Relaxed surfaces of CHf2Mg2 (P-3m1)

Miller indices refer to the conventional cell with roughly a = 3.3 Å, c = 10.3 Å. A slab's termination, or an adsorbate's site, needn't be the most stable one. Unless it was free, the lattice is the bulk crystal's, which may come from another functional.

A (0001) slab with Mg2 beyond the crystal's formula (CHf2Mg4), relaxed in r2SCAN:
7
Lattice="3.2754 0 0 -1.6377 2.8366 0 0 0 27.8915" pbc="T T F"
Mg 1.638 0.946 7.522
Mg 0 1.891 10.087
Hf 1.638 0.946 12.704
C 0 0 13.946
Hf 0 1.891 15.188
Mg 1.638 0.946 17.804
Mg 0 1.891 20.37

A (0001) slab (CHf2Mg2), relaxed in r2SCAN:
5
Lattice="3.2754 0 0 -1.6377 2.8366 0 0 0 22.7023" pbc="T T F"
Mg 0 1.891 7.494
Hf 1.638 0.946 10.098
C 0 0 11.351
Hf 0 1.891 12.605
Mg 1.638 0.946 15.208
